Relaxed surfaces of Ni8In4Cu3Sn4 (Amm2)

Miller indices refer to the conventional cell with roughly a = 5.2 Å, b = 8.3 Å, c = 14.3 Å. A slab's termination, or an adsorbate's site, needn't be the most stable one. Unless it was free, the lattice is the bulk crystal's, which may come from another functional.

A (011) slab with CH3 added as an adsorbate (CCu12H3In16Ni32Sn16), relaxed in r2SCAN with the first 38 atoms held:
80
Lattice="5.1935 8.1715 0 -5.1935 8.1715 0 0 0 27.6081" pbc="T T F"
Sn -2.597 10.07 5.922
Sn 2.597 10.07 5.922
Cu 0 6.251 6.192
Cu 0 14.423 6.192
Sn -2.597 6.173 6.335
Sn 2.597 6.173 6.335
Ni -1.381 4.053 7.168
Ni 1.381 4.053 7.168
Ni -1.381 12.224 7.168
Ni 1.381 12.224 7.168
Ni -3.901 8.144 7.349
Ni -1.293 8.144 7.349
Ni 1.293 8.144 7.349
Ni 3.901 8.144 7.349
In 0 2.166 8.192
In 0 10.338 8.192
Cu -2.597 10.187 8.462
Cu 2.597 10.187 8.462
In 0 5.689 8.614
In 0 13.86 8.614
Cu 0 8.141 9.593
Cu 0 16.312 9.593
Sn -2.597 4.134 9.75
Sn 2.597 4.134 9.75
Sn -2.597 7.984 9.683
Sn 2.597 7.984 9.683
Ni -1.305 6.087 10.77
Ni 1.305 6.087 10.77
Ni -3.9 10.115 10.767
Ni -1.294 10.115 10.767
Ni 1.294 10.115 10.767
Ni 3.9 10.115 10.767
Ni -1.305 14.258 10.77
Ni 1.305 14.258 10.77
In 0 4.169 11.869
In 0 12.34 11.869
In 0 7.84 12.137
In 0 16.012 12.137
Sn -2.598 5.981 12.954
Sn 2.596 5.999 12.961
Sn -2.601 10.169 13.078
Cu -0.005 10.171 13.149
Sn 2.594 10.167 13.087
Cu -0.003 2 13.151
Ni -1.313 3.96 14.311
Ni 1.319 3.968 14.318
Ni -3.799 8.127 14.309
Ni -1.4 8.138 14.306
Ni 1.379 8.167 14.337
Ni 3.805 8.154 14.326
Ni -1.322 12.135 14.323
Ni 1.296 12.125 14.326
In -0.003 6.173 15.16
In -0.006 14.327 15.163
Cu -2.597 6.058 15.432
Cu 2.593 6.099 15.448
In 0.053 1.664 15.687
In -0.07 9.86 15.688
Cu 0.011 4.013 16.56
Cu -0.026 12.192 16.626
Sn -2.602 12.025 16.729
Sn 2.589 11.983 16.683
Sn -2.606 8.255 16.809
Sn 2.595 8.259 16.828
Ni 1.292 14.208 17.55
Ni -1.302 6.012 17.551
Ni 1.263 5.963 17.56
Ni -1.271 14.149 17.57
Ni -1.255 2.035 17.892
Ni 1.246 10.198 17.89
Ni -1.329 10.226 18.037
Ni 1.31 2.086 18.088
In 0.025 8.003 18.491
In -0.027 16.201 18.513
In -0.292 4.165 19.126
In 0.385 12.371 19.18
C -2.691 10.249 19.694
H -1.561 10.27 19.801
H -2.968 9.358 20.259
H -2.992 11.139 20.252
